Relaxed structures from a DFT study of interstitial O in amorphous In-Ga-Zn oxide (In:Ga:Zn = 1:4:1)

They can include metastable forms and reference structures, such as a clean host or a free molecule. Learned potentials proposed many of the starting structures, and made any amorphous part.

A periodic cell (Ga48In12O103Zn12), relaxed in r2SCAN:
175
Lattice="12.8 0 0 0 12.8 0 0 0 12.8" pbc="T T T"
O 8.551 12.793 0
O 4.751 4.451 0.089
O 7.45 4.605 0.143
O 5.531 12.758 0.217
Zn 11.934 5.732 0.271
O 8.524 9.864 0.339
O 11.12 10.767 0.285
Ga 5.571 1.769 0.44
O 12.73 3.922 0.379
O 2.579 6.1 0.515
Ga 1.773 10.748 0.533
O 11.825 1.263 0.582
O 9.585 2.995 0.582
In 7.057 11.351 0.602
Zn 1.601 7.728 0.988
Ga 2.744 0.88 1.164
O 10.283 5.614 1.198
Zn 8.811 1.357 1.268
Zn 1.422 4.654 1.293
O 10.81 8.375 1.324
Ga 4.337 8.842 1.332
O 7.864 6.888 1.477
O 6.895 2.212 1.641
Ga 9.88 10.019 1.624
O 2.923 11.937 1.64
O 2.588 9.285 1.652
O 4.244 1.776 1.797
In 4.207 5.48 1.805
O 0.292 6.509 1.816
O 5.774 9.975 1.77
Ga 7.127 4.113 1.913
Ga 10.116 4.004 2.03
Ga 9.581 7.169 2.081
Ga 12.5 1.802 2.215
O 1.532 1.871 2.151
O 4.952 7.34 2.177
O 0.545 11.167 2.353
Zn 6.789 8.08 2.5
O 7.161 12.113 2.603
O 11.558 3.265 2.947
O 2.595 4.42 2.85
O 8.801 8.888 2.936
O 10.143 11.319 2.937
O 5.686 4.546 2.992
O 9.362 1.22 3.121
O 8.571 4.14 3.056
In 5.679 0.965 3.191
Ga 2.125 11.538 3.251
Ga 12.332 7.024 3.389
Ga 11.901 11.495 3.429
O 12.117 0.625 3.631
Ga 6.091 10.681 3.584
O 10.513 6.655 3.704
O 0.086 8.681 3.943
In 2.597 2.471 4
Ga 8.48 12.511 3.952
O 4.938 12.024 4.124
O 6.182 8.896 4.189
Zn 2.238 5.633 4.375
O 3.056 7.371 4.396
O 2.812 10.283 4.396
O 2.193 0.171 4.544
Ga 10.652 1.314 4.472
Zn 8.307 2.867 4.492
Zn 12.285 4.133 4.519
O 7.238 1.178 4.617
O 4.636 2.323 4.569
Ga 1.869 8.741 4.564
O 0.32 5.906 4.697
Ga 8.785 9.42 4.693
Ga 5.217 4.23 4.784
O 7.685 10.959 4.846
O 0.892 2.913 5.095
O 12.618 11.171 5.121
O 10.446 9.834 5.342
O 10.134 2.772 5.425
In 4.913 7.804 5.359
O 9.722 0.021 5.494
O 3.431 4.468 5.489
Ga 9.895 6.697 5.458
O 5.836 5.924 5.571
O 6.759 3.557 5.742
O 8.439 7.806 5.662
Ga 12.164 9.285 5.723
In 3.74 11.634 5.844
Ga 0.867 12.532 5.82
O 9.105 5.155 6.099
In 6.011 1.591 6.324
O 11.356 7.423 6.348
O 1.087 8.701 6.283
O 5.293 10.309 6.404
O 11.947 4.442 6.548
Ga 7.274 5.201 6.5
Ga 12.676 6.176 6.799
Ga 6.989 11.07 6.844
O 12.784 0.901 6.874
Ga 0.247 2.745 6.868
Zn 10.293 11.06 6.877
O 4.332 0.497 7
O 1.921 11.506 6.983
O 7.316 0.054 7.137
Ga 10.103 3.739 7.056
O 3.808 8.247 7.122
Ga 9.045 0.71 7.157
Ga 2.824 4.686 7.209
O 1.716 6.183 7.203
O 8.532 10.07 7.225
Ga 8.045 8.331 7.448
O 6.317 7.856 7.749
Ga 2.094 7.982 7.664
O 11.947 10.015 7.692
O 8.733 2.442 7.784
O 1.708 3.351 7.858
Ga 5.107 9.289 8.073
O 10.224 12.534 8.146
O 11.586 2.605 8.265
O 7.326 5.34 8.328
Ga 0.875 10.703 8.273
O 5.831 2.232 8.402
O 4.205 5.064 8.372
O 10.178 4.838 8.621
O 12.544 7.028 8.645
O 9.203 7.517 8.601
O 6.352 10.608 8.618
Ga 4.437 1.014 8.754
In 11.055 8.433 8.783
Zn 5.709 6.322 8.931
In 11.895 0.616 9.028
O 1.722 9.235 9
Ga 7.473 2.297 9.245
Ga 8.803 5.829 9.338
Ga 11.448 3.933 9.547
O 0.57 12.026 9.488
O 3.58 4.446 9.583
O 2.963 1.672 9.659
Ga 1.65 3.248 9.772
O 4.562 8.771 9.767
O 0.305 4.612 9.907
O 7.786 0.622 9.991
Ga 6.74 11.757 9.954
O 5.002 12.614 10.035
Ga 0.515 6.421 10.219
O 2.255 6.935 10.432
O 8.472 11.062 10.465
O 0.372 1.921 10.583
O 7.728 3.513 10.597
O 10.476 9.035 10.713
O 5.648 5.875 10.81
Zn 1.57 0.163 10.883
In 2.713 8.963 10.894
O 10.937 0.19 10.992
O 10.732 3.338 11.108
O 9.074 5.775 11.15
Ga 9.138 12.692 11.064
O 7.422 8.21 11.177
Ga 5.718 8.895 11.201
Ga 3.648 2.387 11.262
Ga 8.783 9.49 11.325
O 5.461 2.436 11.515
O 2.402 3.675 11.487
In 3.548 5.62 11.469
O 5.994 10.73 11.526
Ga 6.173 4.257 11.59
O 12.258 6.901 11.623
Ga 4.448 12.003 11.719
O 3.018 10.88 11.755
Ga 9.084 4.002 11.877
O 3.097 0.833 12.148
Ga 12.156 2.585 12.062
O 4.367 8.335 12.33
In 11.798 8.867 12.324
Zn 7.793 6.661 12.378
O 1.054 9.16 12.393
O 0.8 12.147 12.492
Ga 11.8 12.348 12.55

A periodic cell (Ga48In12O103Zn12), relaxed in HSE06:
175
Lattice="12.8 0 0 0 12.8 0 0 0 12.8" pbc="T T T"
O 4.749 4.463 0.092
O 7.446 4.6 0.145
O 5.518 12.745 0.212
Zn 11.934 5.743 0.281
O 8.522 9.896 0.348
O 11.119 10.774 0.278
Ga 5.563 1.749 0.444
O 12.737 3.934 0.377
O 2.594 6.103 0.516
Ga 1.787 10.743 0.52
O 11.846 1.267 0.57
O 9.578 2.999 0.575
In 7.048 11.359 0.612
Zn 1.607 7.731 0.974
Ga 2.739 0.874 1.162
O 10.289 5.618 1.213
Zn 8.788 1.367 1.266
Zn 1.428 4.673 1.293
O 10.799 8.385 1.311
Ga 4.344 8.843 1.323
O 7.876 6.905 1.469
O 6.875 2.208 1.641
O 2.598 9.289 1.632
Ga 9.883 10.025 1.625
O 2.905 11.937 1.64
O 4.243 1.753 1.798
In 4.214 5.482 1.8
O 0.296 6.524 1.82
O 5.778 9.973 1.775
Ga 7.118 4.102 1.907
Ga 10.111 4.004 2.021
Ga 9.584 7.178 2.082
Ga 12.497 1.798 2.212
O 1.531 1.86 2.157
O 4.951 7.338 2.164
O 0.539 11.163 2.37
Zn 6.79 8.085 2.5
O 7.138 12.122 2.608
O 2.607 4.42 2.849
O 11.552 3.259 2.938
O 8.803 8.887 2.943
O 10.152 11.302 2.945
O 8.564 4.124 3.04
O 5.684 4.55 2.99
O 9.338 1.209 3.12
In 5.657 0.962 3.202
Ga 2.115 11.542 3.252
Ga 12.338 7.017 3.399
Ga 11.9 11.495 3.442
O 12.097 0.628 3.623
Ga 6.082 10.679 3.588
O 10.516 6.669 3.704
In 2.589 2.471 3.99
O 0.091 8.669 3.959
Ga 8.447 12.52 3.962
O 4.933 12.022 4.13
O 6.152 8.896 4.193
Zn 2.236 5.632 4.37
O 3.046 7.378 4.398
O 2.804 10.294 4.398
O 2.184 0.167 4.546
Ga 10.63 1.306 4.458
Zn 8.302 2.868 4.49
Zn 12.29 4.114 4.521
O 7.212 1.186 4.614
O 4.615 2.334 4.564
Ga 1.869 8.754 4.566
O 0.318 5.886 4.687
Ga 8.798 9.428 4.692
Ga 5.213 4.233 4.78
O 7.679 10.952 4.835
O 0.909 2.914 5.102
O 12.607 11.175 5.138
In 4.902 7.781 5.338
O 10.134 2.766 5.42
O 10.453 9.823 5.357
O 9.701 0.028 5.485
O 3.443 4.499 5.5
Ga 9.902 6.704 5.454
O 5.852 5.928 5.561
O 6.749 3.558 5.741
O 8.453 7.815 5.666
Ga 12.166 9.272 5.73
In 3.739 11.638 5.845
Ga 0.872 12.524 5.829
O 9.113 5.159 6.092
In 6.009 1.593 6.325
O 11.374 7.409 6.333
O 1.1 8.726 6.286
O 5.285 10.332 6.426
Ga 7.283 5.199 6.488
O 11.955 4.43 6.557
Ga 12.666 6.163 6.824
Ga 6.985 11.075 6.849
O 0.009 0.901 6.883
Ga 0.261 2.739 6.874
Zn 10.297 11.045 6.89
O 4.338 0.502 6.995
Ga 10.107 3.734 7.048
O 1.929 11.501 6.987
O 7.317 0.058 7.12
O 3.836 8.229 7.112
Ga 9.046 0.705 7.153
Ga 2.817 4.702 7.207
O 1.706 6.198 7.21
O 8.523 10.074 7.213
Ga 8.057 8.334 7.448
Ga 2.117 7.994 7.642
O 11.949 9.994 7.713
O 8.741 2.434 7.782
O 6.34 7.859 7.781
O 1.708 3.369 7.863
Ga 5.126 9.284 8.07
O 10.239 12.54 8.127
O 11.598 2.592 8.27
O 7.342 5.344 8.313
Ga 0.881 10.693 8.273
O 5.841 2.222 8.396
O 4.175 5.07 8.393
O 10.181 4.817 8.617
O 9.226 7.519 8.592
O 6.365 10.61 8.621
Ga 4.442 1.014 8.75
O 12.516 7.01 8.663
In 11.064 8.435 8.82
Zn 5.72 6.298 8.93
In 11.895 0.611 9.023
O 1.732 9.224 8.992
Ga 7.48 2.286 9.241
Ga 8.82 5.831 9.319
Ga 11.454 3.919 9.545
O 0.567 12.027 9.473
O 3.577 4.463 9.573
O 2.977 1.684 9.652
Ga 1.656 3.258 9.775
O 4.56 8.8 9.764
O 0.302 4.612 9.913
O 7.797 0.612 9.979
Ga 6.748 11.756 9.955
O 5.008 12.617 10.03
Ga 0.512 6.42 10.23
O 2.248 6.934 10.464
O 8.478 11.063 10.472
O 0.379 1.928 10.586
O 7.715 3.485 10.607
O 10.473 9.034 10.733
O 5.638 5.856 10.808
Zn 1.555 0.163 10.883
In 2.719 8.959 10.889
O 10.934 0.184 10.987
O 10.739 3.341 11.109
O 9.058 5.756 11.131
Ga 9.136 12.69 11.071
O 7.422 8.225 11.195
Ga 5.721 8.91 11.193
Ga 3.639 2.378 11.263
Ga 8.782 9.5 11.343
O 5.443 2.439 11.537
O 2.408 3.674 11.485
In 3.544 5.606 11.47
O 6.002 10.739 11.523
Ga 6.168 4.251 11.599
O 12.26 6.915 11.63
O 3.021 10.877 11.742
Ga 4.451 11.995 11.703
Ga 9.076 3.988 11.862
O 3.088 0.833 12.148
Ga 12.168 2.599 12.062
O 4.375 8.358 12.321
In 11.802 8.877 12.332
Zn 7.798 6.655 12.374
O 1.053 9.164 12.384
O 0.798 12.131 12.487
Ga 11.804 12.35 12.543
O 8.525 0.006 12.793

A periodic cell (Ga48In12O103Zn12, charge -1, net moment 1 μB), relaxed in HSE06:
175
Lattice="12.8 0 0 0 12.8 0 0 0 12.8" pbc="T T T"
O 11.151 10.787 0.125
O 7.606 4.699 0.204
O 5.514 0.106 0.316
Zn 11.954 5.7 0.345
O 8.489 9.951 0.325
O 0.05 3.954 0.417
O 2.774 5.888 0.362
Ga 5.263 1.998 0.478
Ga 1.853 10.693 0.453
O 11.835 1.254 0.568
O 9.61 2.989 0.605
O 5.205 4.025 0.596
In 7.034 11.482 0.607
Zn 1.737 7.608 0.815
Ga 2.645 0.843 1.107
Zn 8.666 1.41 1.265
O 10.289 5.607 1.265
O 10.754 8.443 1.275
Ga 4.39 8.867 1.308
Zn 1.472 4.693 1.419
O 7.876 6.95 1.444
Ga 9.936 10.14 1.437
O 2.62 9.191 1.589
O 2.847 11.897 1.617
O 6.778 2.156 1.684
O 5.801 10.002 1.745
In 4.252 5.427 1.834
O 0.389 6.514 1.812
Ga 6.923 4.039 1.888
O 4.055 1.742 1.971
O 5.087 7.308 2.018
O 1.443 1.862 2.116
Ga 10.005 3.991 2.091
Ga 9.63 7.198 2.084
Ga 12.425 1.762 2.239
O 0.424 11.152 2.341
Zn 6.797 8.038 2.588
O 7.129 12.153 2.618
O 10.099 11.236 2.868
O 11.49 3.24 2.981
O 8.432 4.111 3.04
O 2.643 4.463 2.955
O 8.624 8.738 2.962
O 9.265 1.216 3.127
In 5.625 1.012 3.219
O 5.672 4.628 3.172
Ga 2.001 11.511 3.196
Ga 12.408 6.994 3.42
Ga 6.066 10.702 3.533
Ga 11.81 11.438 3.452
O 12.015 0.605 3.648
O 10.546 6.692 3.698
In 2.617 2.397 3.901
O 0.11 8.646 3.971
O 4.889 12.025 4.022
Ga 8.328 12.598 4.024
O 6.066 8.897 4.151
O 2.747 10.275 4.313
O 2.114 0.167 4.443
Ga 10.551 1.328 4.456
Zn 8.18 2.913 4.542
Zn 12.372 4.067 4.514
O 3.136 7.394 4.514
Zn 2.319 5.633 4.571
Ga 1.879 8.713 4.609
O 7.124 1.222 4.699
O 4.584 2.368 4.684
O 0.352 5.84 4.69
Ga 8.717 9.435 4.694
O 7.615 10.962 4.817
Ga 5.177 4.289 4.931
O 1 2.914 5.125
O 12.528 11.175 5.128
O 10.404 9.797 5.216
Ga 9.876 6.732 5.442
O 9.637 0.026 5.482
O 10.022 2.751 5.461
O 5.888 5.999 5.644
In 4.978 7.891 5.608
O 8.418 7.827 5.677
In 3.713 11.609 5.684
Ga 0.788 12.551 5.732
O 3.509 4.602 5.765
Ga 12.117 9.295 5.791
O 6.7 3.582 5.916
O 9.082 5.195 6.139
O 11.362 7.352 6.322
O 1.059 8.749 6.294
O 5.268 10.349 6.371
In 5.905 1.664 6.516
O 11.952 4.357 6.577
Ga 7.258 5.253 6.603
O 12.794 0.936 6.829
O 1.919 11.584 6.816
Ga 0.375 2.757 6.918
Ga 12.614 6.112 6.869
Zn 10.218 11.002 6.871
Ga 6.911 11.138 6.869
O 4.392 0.341 6.971
Ga 10.074 3.777 7.041
O 7.285 0.13 7.164
Ga 9.024 0.746 7.154
O 3.691 8.415 7.196
O 8.432 10.117 7.197
O 1.636 6.215 7.252
Ga 2.943 4.864 7.496
Ga 7.982 8.369 7.452
O 6.209 8.064 7.635
O 11.708 9.925 7.603
Ga 2.001 8.001 7.674
O 8.757 2.471 7.831
O 1.806 3.412 7.954
O 10.215 12.553 8.094
Ga 4.85 9.59 8.174
O 11.809 2.547 8.416
O 7.276 5.528 8.411
Ga 1.587 10.865 8.453
O 9.169 7.55 8.583
O 6.241 10.816 8.646
O 5.782 2.406 8.652
O 10.19 4.773 8.661
O 12.367 6.866 8.725
Ga 3.934 12.689 8.666
O 4.005 5.526 8.775
In 11.038 8.441 8.794
O 3.462 10.932 8.812
In 11.947 0.488 8.912
Zn 5.599 6.58 8.911
O 1.502 9.121 9.081
Ga 7.526 2.363 9.317
O 2.935 1.288 9.418
Ga 8.838 5.856 9.353
O 0.715 12.085 9.48
Ga 11.533 3.927 9.579
Ga 1.688 3.05 9.805
O 4.684 8.585 9.778
O 7.872 0.677 10.006
O 0.416 4.552 10.049
Ga 6.776 11.881 10.005
Ga 4.488 2.171 10.087
O 5.085 0.093 10.156
Ga 0.472 6.389 10.262
O 8.501 11.1 10.448
O 2.183 6.957 10.534
O 3.241 3.574 10.628
O 7.875 3.592 10.625
O 10.468 8.998 10.739
O 0.541 1.954 10.798
In 2.787 8.989 10.83
O 11.012 0.195 10.921
Zn 1.694 0.266 10.939
O 5.675 5.778 11.03
In 3.604 5.58 11.055
Ga 9.212 12.711 11.065
O 10.838 3.436 11.186
O 9.135 5.856 11.159
O 7.417 8.283 11.189
Ga 5.742 9.025 11.226
Ga 8.799 9.535 11.325
O 5.645 2.453 11.493
O 6.006 10.858 11.527
Ga 6.306 4.186 11.713
O 12.271 6.878 11.702
O 3.114 10.872 11.769
Ga 4.418 12.181 11.825
Ga 9.185 4.085 11.925
Ga 12.215 2.629 12.138
O 3.186 0.902 12.163
Zn 7.707 6.671 12.287
O 4.399 8.426 12.314
In 11.845 8.853 12.29
O 1.098 9.135 12.339
O 0.867 12.134 12.484
Ga 11.885 12.376 12.478
O 8.617 0.003 12.795

A periodic cell (Ga48In12O103Zn12, charge -1, net moment 1 μB), relaxed in r2SCAN:
175
Lattice="12.8 0 0 0 12.8 0 0 0 12.8" pbc="T T T"
O 8.571 0.029 0.017
O 7.579 4.636 0.185
O 5.494 0.111 0.308
Zn 11.946 5.685 0.304
O 2.707 5.855 0.284
O 11.101 10.767 0.266
O 0.027 3.917 0.372
O 8.496 9.949 0.354
Ga 1.823 10.687 0.442
Ga 5.265 2.013 0.47
O 5.136 4 0.534
O 11.815 1.24 0.609
O 9.638 2.98 0.606
In 7.017 11.463 0.6
Zn 1.732 7.592 0.744
Ga 2.652 0.848 1.1
Zn 8.671 1.424 1.285
O 10.318 5.597 1.27
O 10.82 8.392 1.323
Ga 4.334 8.867 1.306
Zn 1.441 4.656 1.383
O 7.898 6.95 1.462
O 2.553 9.198 1.585
Ga 9.87 10.046 1.622
O 2.849 11.891 1.604
O 6.78 2.16 1.687
O 5.758 10.003 1.725
In 4.214 5.415 1.78
O 0.4 6.497 1.78
Ga 6.946 4.056 1.892
O 4.06 1.732 1.988
O 4.953 7.299 2.019
O 1.453 1.855 2.125
Ga 10.015 3.996 2.097
Ga 9.603 7.188 2.094
Ga 12.436 1.786 2.255
O 0.425 11.202 2.377
Zn 6.755 8.036 2.49
O 7.175 12.099 2.634
O 2.612 4.451 2.923
O 8.83 8.902 2.933
O 11.504 3.26 2.995
O 10.106 11.312 2.98
O 9.297 1.246 3.14
O 8.443 4.109 3.056
O 5.651 4.607 3.132
In 5.658 0.988 3.221
Ga 2.022 11.533 3.205
Ga 12.389 7.009 3.356
Ga 6.096 10.675 3.53
Ga 11.839 11.53 3.503
O 12.06 0.659 3.708
O 10.548 6.677 3.717
In 2.645 2.408 3.896
O 0.094 8.664 3.957
O 4.913 11.996 4.029
Ga 8.419 12.567 4.007
O 6.156 8.893 4.123
O 2.75 10.272 4.323
O 2.17 0.153 4.506
Ga 10.576 1.382 4.487
Zn 8.181 2.898 4.549
Zn 12.379 4.123 4.495
Zn 2.32 5.623 4.533
O 3.135 7.379 4.463
Ga 1.888 8.694 4.565
O 7.159 1.187 4.71
O 4.617 2.35 4.693
O 0.359 5.902 4.679
Ga 8.817 9.479 4.655
Ga 5.205 4.278 4.908
O 7.681 10.974 4.89
O 0.994 2.936 5.1
O 12.606 11.199 5.178
O 10.432 9.874 5.418
O 9.681 0.06 5.521
O 10.024 2.795 5.48
Ga 9.896 6.741 5.463
In 5.02 7.862 5.498
O 5.921 5.978 5.607
O 3.514 4.586 5.719
O 8.476 7.896 5.666
Ga 12.162 9.298 5.73
In 3.735 11.549 5.704
Ga 0.869 12.578 5.819
O 6.721 3.572 5.915
O 9.099 5.224 6.173
O 1.095 8.783 6.286
O 11.377 7.435 6.352
O 5.331 10.32 6.354
In 5.886 1.644 6.515
O 11.964 4.415 6.541
Ga 7.268 5.243 6.616
Ga 12.649 6.156 6.821
Ga 6.963 11.146 6.816
O 0.034 0.961 6.891
Ga 0.363 2.795 6.887
O 4.337 0.322 6.958
Zn 10.264 11.084 6.952
O 1.942 11.595 7.032
Ga 10.105 3.784 7.081
O 3.753 8.347 7.122
O 7.283 0.129 7.206
Ga 9.02 0.776 7.175
O 1.671 6.219 7.203
Ga 8.034 8.395 7.444
O 8.475 10.171 7.368
Ga 2.959 4.844 7.462
Ga 2.071 7.988 7.646
O 6.272 8.023 7.6
O 11.923 10.015 7.718
O 8.736 2.497 7.846
O 1.796 3.411 7.935
Ga 4.968 9.432 8.105
O 10.225 12.604 8.152
O 11.706 2.636 8.346
Ga 0.856 10.698 8.273
O 7.268 5.518 8.428
O 5.738 2.399 8.629
O 9.189 7.552 8.592
Ga 3.731 12.629 8.599
O 10.204 4.847 8.666
O 12.428 6.901 8.7
O 6.255 10.775 8.654
O 4.015 5.489 8.751
In 11.053 8.425 8.814
O 3.729 10.799 8.82
In 11.921 0.625 9.036
Zn 5.609 6.555 8.97
O 1.588 9.166 9.013
Ga 7.482 2.386 9.309
O 2.82 1.227 9.41
Ga 8.815 5.857 9.388
O 0.562 12.009 9.506
Ga 11.528 3.987 9.588
O 4.755 8.47 9.749
Ga 1.665 3.001 9.78
O 7.816 0.698 10.019
Ga 6.727 11.906 10.007
O 4.993 0.079 10.098
Ga 4.461 2.089 10.076
O 0.43 4.551 10.054
Ga 0.497 6.401 10.257
O 2.209 6.987 10.451
O 8.46 11.12 10.471
O 3.22 3.506 10.604
O 7.869 3.637 10.583
O 0.436 1.894 10.705
O 10.488 9.066 10.735
In 2.816 9.034 10.769
Zn 1.647 0.161 10.93
O 10.959 0.227 11.004
In 3.569 5.537 11.015
O 5.644 5.772 11.002
Ga 9.158 12.738 11.088
O 10.8 3.406 11.153
O 9.161 5.865 11.19
O 7.448 8.269 11.2
Ga 5.763 8.989 11.222
Ga 8.805 9.559 11.356
O 5.659 2.418 11.456
O 5.961 10.854 11.505
Ga 6.278 4.182 11.685
O 12.261 6.882 11.675
O 3.044 10.928 11.712
Ga 4.393 12.187 11.814
Ga 9.165 4.074 11.931
O 3.138 0.904 12.139
Ga 12.147 2.576 12.125
O 4.36 8.482 12.29
In 11.829 8.87 12.337
O 1.096 9.13 12.289
Zn 7.805 6.688 12.378
O 0.804 12.11 12.493
Ga 11.813 12.341 12.56

A periodic cell (Ga48In12O103Zn12, charge -1, net moment 1 μB), relaxed in HSE06:
175
Lattice="12.8 0 0 0 12.8 0 0 0 12.8" pbc="T T T"
O 8.547 0.04 0.006
O 7.585 4.639 0.177
O 5.481 0.111 0.299
Zn 11.949 5.694 0.319
O 2.733 5.856 0.3
O 11.092 10.772 0.266
O 0.038 3.924 0.372
O 8.491 9.973 0.363
Ga 1.843 10.684 0.425
Ga 5.275 2.011 0.478
O 11.841 1.24 0.599
O 9.638 2.985 0.598
O 5.166 4.01 0.555
In 7.007 11.474 0.604
Zn 1.738 7.595 0.76
Ga 2.66 0.845 1.102
Zn 8.663 1.431 1.277
O 10.328 5.604 1.29
O 10.811 8.406 1.323
Ga 4.349 8.859 1.303
Zn 1.454 4.673 1.379
O 7.913 6.967 1.454
O 2.572 9.207 1.566
Ga 9.862 10.053 1.631
O 2.822 11.893 1.606
O 6.774 2.16 1.691
O 5.769 9.996 1.731
In 4.227 5.413 1.79
O 0.407 6.505 1.787
Ga 6.939 4.056 1.882
O 4.067 1.726 1.975
O 4.951 7.295 2.026
O 1.459 1.84 2.14
Ga 10.016 3.997 2.087
Ga 9.608 7.199 2.102
Ga 12.441 1.776 2.255
O 0.404 11.197 2.413
Zn 6.759 8.038 2.493
O 7.162 12.109 2.628
O 2.627 4.446 2.921
O 8.829 8.902 2.948
O 11.501 3.25 2.987
O 8.44 4.1 3.036
O 10.1 11.321 2.982
O 9.277 1.247 3.135
O 5.661 4.62 3.14
In 5.65 0.983 3.218
Ga 2.004 11.529 3.209
Ga 12.398 6.999 3.37
Ga 6.106 10.671 3.538
Ga 11.824 11.528 3.536
O 12.043 0.66 3.703
O 10.556 6.692 3.719
In 2.638 2.41 3.9
O 0.115 8.645 3.974
O 4.916 11.993 4.017
Ga 8.411 12.559 3.998
O 6.134 8.888 4.132
O 2.748 10.277 4.323
O 2.17 0.138 4.518
Ga 10.559 1.382 4.465
Zn 8.179 2.888 4.526
Zn 12.381 4.104 4.503
Zn 2.316 5.62 4.528
O 3.131 7.381 4.485
Ga 1.896 8.703 4.582
O 7.143 1.191 4.697
O 4.604 2.362 4.675
O 0.36 5.874 4.664
Ga 8.823 9.48 4.672
Ga 5.199 4.283 4.907
O 7.678 10.969 4.87
O 1.001 2.923 5.108
O 12.598 11.206 5.21
O 10.463 9.86 5.381
O 9.672 0.066 5.502
O 10.026 2.791 5.472
Ga 9.907 6.748 5.46
In 5.006 7.856 5.494
O 5.917 5.985 5.627
O 3.517 4.6 5.729
O 8.484 7.89 5.675
Ga 12.172 9.274 5.735
In 3.752 11.551 5.684
Ga 0.89 12.556 5.84
O 6.714 3.574 5.903
O 9.112 5.224 6.16
O 11.397 7.419 6.343
O 1.107 8.798 6.296
O 5.337 10.336 6.355
In 5.901 1.646 6.494
O 11.973 4.402 6.556
Ga 7.285 5.238 6.591
O 4.331 0.352 6.917
O 0.099 0.949 6.924
Ga 0.381 2.783 6.896
Ga 12.635 6.142 6.871
Ga 6.978 11.143 6.853
Zn 10.285 11.066 6.931
O 1.962 11.537 7.036
Ga 10.104 3.778 7.067
O 3.772 8.374 7.127
O 7.29 0.14 7.181
Ga 9.029 0.769 7.159
O 1.657 6.239 7.223
O 8.506 10.156 7.303
Ga 2.947 4.863 7.462
Ga 8.043 8.4 7.452
Ga 2.09 8.003 7.643
O 6.287 8.021 7.668
O 11.92 9.992 7.74
O 8.742 2.485 7.838
O 1.791 3.436 7.943
Ga 5.004 9.463 8.101
O 10.244 12.603 8.118
O 11.722 2.61 8.35
Ga 0.86 10.671 8.296
O 7.302 5.496 8.404
O 5.739 2.388 8.628
O 9.21 7.554 8.588
O 6.261 10.792 8.632
Ga 3.762 12.724 8.576
O 10.206 4.816 8.659
O 3.998 5.52 8.746
O 12.38 6.872 8.727
O 3.557 10.889 8.727
Zn 5.637 6.494 8.935
In 11.059 8.433 8.853
In 11.917 0.608 9.028
O 1.547 9.118 9.033
Ga 7.486 2.363 9.298
O 2.836 1.284 9.402
Ga 8.841 5.859 9.363
O 0.564 12.014 9.491
Ga 11.526 3.958 9.583
Ga 1.664 3.017 9.786
O 4.68 8.621 9.763
O 7.812 0.677 10.007
Ga 6.734 11.88 9.988
O 4.978 0.062 10.08
Ga 4.457 2.127 10.078
O 0.414 4.547 10.057
Ga 0.478 6.392 10.272
O 2.189 6.963 10.492
O 8.469 11.113 10.474
O 3.215 3.537 10.606
O 7.855 3.593 10.595
O 0.447 1.904 10.713
In 2.776 9.005 10.794
O 10.477 9.054 10.761
Zn 1.627 0.165 10.932
O 10.952 0.215 10.997
In 3.57 5.548 11.028
O 5.633 5.75 10.974
Ga 9.15 12.73 11.09
O 10.804 3.399 11.154
O 9.145 5.842 11.166
O 7.426 8.287 11.215
Ga 5.744 9.018 11.225
Ga 8.794 9.564 11.373
O 5.629 2.429 11.468
O 5.969 10.872 11.509
Ga 6.285 4.181 11.688
O 12.255 6.895 11.688
O 3.06 10.912 11.697
Ga 4.389 12.195 11.8
Ga 9.158 4.057 11.915
O 3.116 0.884 12.135
Ga 12.16 2.588 12.128
O 4.365 8.465 12.293
O 1.086 9.128 12.299
Zn 7.822 6.692 12.373
In 11.823 8.879 12.353
O 0.794 12.076 12.479
Ga 11.811 12.338 12.554
